Relaxed point defects in Nb3Si (Pm-3n)

Each is one defect in a periodic cell, named by the atoms that it adds and removes. Nearby atoms may have rearranged, and its site needn't be the most stable one. Unless it was free, the lattice is the bulk crystal's, which may come from another functional.

One interstitial He atom (HeNb48Si16), relaxed in r2SCAN with the lattice free:
65
Lattice="10.2179 0.0138 0.0137 0.0138 10.2173 0.0137 0.0139 0.0138 10.2177" pbc="T T T"
Nb 2.578 1.303 0.006
Nb 0.029 2.58 1.275
Nb 5.136 2.567 1.271
Nb 5.095 7.685 1.258
Nb 10.229 7.703 1.302
Nb 8.967 0.167 2.421
Si 7.565 7.562 2.427
Nb 3.857 0.037 2.538
Nb 1.3 5.129 2.547
Si 2.607 7.693 2.542
Nb 1.288 0.02 2.565
Si 2.583 2.584 2.551
Si 7.68 2.603 2.558
Nb 3.869 5.143 2.556
Nb 6.397 5.092 2.55
Nb 8.974 5.129 2.564
Nb 6.439 10.227 2.568
Nb 0.027 2.595 3.82
Nb 5.141 2.585 3.827
Nb 0.171 7.556 3.829
Nb 5.132 7.7 3.836
He 8.977 8.975 3.841
Si 5.122 0.047 5.098
Nb 2.633 1.331 5.106
Nb 7.716 1.3 5.102
Nb 2.582 3.857 5.1
Nb 7.69 3.868 5.119
Si 0.032 5.119 5.116
Si 5.142 5.142 5.105
Nb 2.597 6.424 5.108
Nb 7.706 6.438 5.092
Nb 2.612 8.969 5.106
Si 0.163 0.16 5.229
Nb 7.572 8.978 5.25
Nb 0.04 2.63 6.399
Nb 5.159 2.59 6.385
Nb 0.036 7.713 6.368
Nb 5.145 7.697 6.38
Nb 3.859 0.032 7.649
Nb 6.423 5.147 7.649
Nb 1.333 0.038 7.699
Nb 6.427 0.04 7.663
Nb 8.973 0.038 7.677
Si 2.594 2.592 7.66
Si 7.703 2.594 7.667
Nb 3.872 5.136 7.67
Nb 1.32 5.155 7.659
Nb 8.98 5.153 7.667
Si 2.601 7.7 7.663
Si 7.71 7.691 7.686
Nb 0.034 2.58 8.926
Nb 5.139 2.602 8.937
Nb 0.053 7.686 8.936
Nb 5.16 7.705 8.949
Si 0.049 0.029 10.188
Si 5.144 0.037 10.207
Nb 7.7 1.311 10.211
Nb 2.605 3.869 10.204
Nb 7.709 3.879 10.226
Si 0.039 5.139 10.211
Si 5.149 5.146 10.214
Nb 2.584 6.42 10.216
Nb 7.702 6.407 10.174
Nb 2.601 8.976 10.221
Nb 7.716 8.985 10.211

One interstitial C atom (CNb48Si16), relaxed in r2SCAN with the lattice free:
65
Lattice="10.1583 0 0 0 10.2849 -0.0639 0 -0.0637 10.2157" pbc="T T T"
Si 5.086 10.266 -0.057
Nb 2.561 1.287 0.006
Nb 7.611 1.287 0.006
Nb 2.394 3.885 0.018
Nb 7.778 3.885 0.018
Nb 2.551 8.992 -0.043
Nb 7.621 8.992 -0.043
C 0.007 4.086 0.731
Nb 5.086 2.585 1.238
Nb 5.086 7.666 1.219
Nb 0.007 7.763 1.235
Nb 0.007 2.236 1.417
Nb 1.259 5.089 2.443
Nb 8.913 5.089 2.443
Nb 3.801 5.106 2.494
Nb 6.37 5.106 2.494
Si 2.55 7.657 2.493
Si 7.622 7.657 2.493
Nb 3.816 10.243 2.5
Nb 6.355 10.243 2.5
Si 2.572 2.491 2.57
Si 7.6 2.491 2.57
Nb 1.296 10.192 2.552
Nb 8.875 10.192 2.552
Nb 5.086 2.511 3.815
Nb 0.007 7.656 3.776
Nb 5.086 7.67 3.785
Nb 0.007 2.535 3.904
Si 0.007 5.116 5.033
Nb 2.559 6.371 5.04
Nb 7.613 6.371 5.04
Nb 2.549 8.961 5.046
Nb 7.623 8.961 5.046
Nb 2.558 1.257 5.118
Nb 7.614 1.257 5.118
Nb 2.559 3.816 5.077
Nb 7.613 3.816 5.077
Si 5.086 5.093 5.057
Si 0.007 10.235 5.072
Si 5.086 10.245 5.057
Nb 0.007 7.665 6.289
Nb 5.086 7.676 6.308
Nb 5.086 2.528 6.374
Nb 0.007 2.565 6.384
Nb 1.291 5.128 7.55
Nb 3.816 5.099 7.627
Nb 6.356 5.099 7.627
Nb 8.881 5.128 7.55
Si 2.548 7.693 7.579
Si 7.623 7.693 7.579
Nb 1.278 0 7.655
Nb 3.816 -0.032 7.676
Nb 6.356 -0.032 7.676
Nb 8.894 0 7.655
Si 2.54 2.539 7.668
Si 7.632 2.539 7.668
Nb 0.007 7.792 8.826
Nb 5.086 7.642 8.889
Nb 0.007 2.546 8.99
Nb 5.086 2.531 8.953
Si 0.007 5.492 9.888
Nb 2.58 6.414 10.117
Nb 7.591 6.414 10.117
Si 0.007 10.176 10.126
Si 5.086 5.056 10.182

One interstitial Be atom (BeNb48Si16), relaxed in r2SCAN with the lattice free:
65
Lattice="10.1968 -0.0042 -0.0041 -0.0041 10.2567 -0.0298 -0.0041 -0.0296 10.2567" pbc="T T T"
Si 5.1 0.009 0.001
Nb 2.464 9.057 0.089
Nb 5.098 2.565 1.235
Nb 10.122 2.704 1.175
Nb 5.128 7.715 1.23
Nb 0.015 7.706 1.257
Be 1.274 0.785 1.763
Si 2.696 7.461 2.383
Nb 6.372 0.011 2.534
Si 7.644 2.543 2.535
Si 2.595 2.63 2.477
Nb 1.254 5.067 2.482
Nb 3.846 5.095 2.5
Nb 6.373 5.127 2.52
Nb 8.922 5.091 2.485
Si 7.585 7.721 2.487
Nb 3.7 -0.007 2.554
Nb 9.044 -0.009 2.551
Nb 1.27 9.416 3.359
Nb 0.079 2.43 3.748
Nb 5.082 2.553 3.796
Nb 9.957 7.411 3.837
Nb 5.11 7.712 3.801
Nb 7.657 3.822 5.049
Nb 2.503 6.426 5.028
Si 5.155 0.028 5.08
Nb 2.528 1.262 5.1
Nb 7.613 1.284 5.086
Nb 2.568 3.827 5.067
Si 0.015 5.009 5.084
Si 5.097 5.126 5.064
Nb 7.633 6.412 5.108
Nb 7.627 8.97 5.06
Si 10.045 0.132 5.34
Nb 2.779 8.935 5.36
Nb 5.089 2.573 6.345
Nb 0.036 7.748 6.349
Nb 10.167 2.601 6.376
Nb 5.103 7.663 6.359
Si 2.538 2.599 7.608
Nb 1.27 5.141 7.635
Nb 3.819 5.134 7.618
Nb 6.368 5.139 7.632
Nb 8.917 5.153 7.638
Si 7.639 7.708 7.646
Nb 1.29 0.037 7.738
Nb 3.818 0.03 7.71
Nb 6.368 -0.005 7.674
Nb 8.894 0.015 7.706
Si 7.635 2.572 7.653
Si 2.524 7.692 7.766
Nb -0.001 2.593 8.902
Nb 5.112 2.571 8.928
Nb 5.079 7.722 8.95
Nb 10.168 7.704 8.944
Nb 2.618 1.34 10.098
Si 10.145 0.038 10.171
Nb 7.642 1.28 10.236
Nb 7.624 3.843 10.2
Nb 2.541 3.873 10.183
Si 5.101 5.118 10.199
Si 0.001 5.167 10.177
Nb 2.57 6.395 10.17
Nb 7.648 6.427 10.199
Nb 7.654 8.975 10.219

One interstitial Cl atom (ClNb48Si16), relaxed in r2SCAN with the lattice free:
65
Lattice="10.2592 0.0278 0.0278 0.0279 10.2592 0.0278 0.0278 0.0278 10.2592" pbc="T T T"
Si 5.151 0.014 0.024
Nb 2.593 3.897 0.022
Nb 7.729 3.86 0.038
Si 5.161 5.155 0.034
Nb 7.715 6.41 0.039
Nb 2.594 6.451 0.031
Nb 2.625 8.977 0.047
Nb 7.557 8.952 0.08
Cl 0.713 0.711 0.708
Nb 5.183 2.608 1.301
Nb 5.142 7.707 1.312
Nb 10.273 7.666 1.342
Nb 10.237 2.855 1.398
Nb 3.9 0.025 2.587
Nb 6.453 0.034 2.588
Nb 8.98 0.05 2.619
Si 2.644 2.641 2.638
Si 7.722 2.621 2.604
Nb 1.306 5.181 2.606
Nb 3.895 5.178 2.611
Nb 6.427 5.162 2.602
Nb 9.018 5.2 2.636
Si 2.61 7.72 2.619
Si 7.717 7.725 2.605
Nb 1.403 10.235 2.853
Nb 0.027 2.59 3.895
Nb 5.18 2.613 3.889
Nb 0.043 7.727 3.858
Nb 5.176 7.724 3.9
Si 0.016 0.027 5.145
Nb 7.709 1.314 5.136
Nb 7.734 9.023 5.133
Si 5.157 0.037 5.156
Nb 2.611 1.304 5.178
Nb 2.616 3.892 5.175
Nb 7.726 3.903 5.17
Si 0.04 5.159 5.152
Si 5.171 5.168 5.165
Nb 2.608 6.425 5.159
Nb 7.725 6.443 5.16
Nb 2.641 9.015 5.197
Nb 0.036 2.591 6.448
Nb 5.164 2.605 6.422
Nb 0.044 7.713 6.408
Nb 5.165 7.723 6.44
Nb 8.955 0.083 7.551
Nb 3.863 0.04 7.724
Nb 6.413 0.042 7.71
Si 2.624 2.607 7.717
Si 7.727 2.608 7.712
Nb 1.317 5.139 7.704
Nb 9.025 5.136 7.728
Nb 3.905 5.173 7.721
Nb 6.446 5.162 7.72
Si 2.611 7.715 7.722
Si 7.726 7.724 7.721
Nb 1.348 10.27 7.664
Nb 0.085 7.554 8.949
Nb 0.053 2.622 8.974
Nb 5.202 2.639 9.012
Nb 5.139 7.731 9.02
Si 9.817 9.815 9.812
Nb 2.858 1.401 10.232
Nb 7.669 1.345 10.267
Si 0.057 5.176 10.27
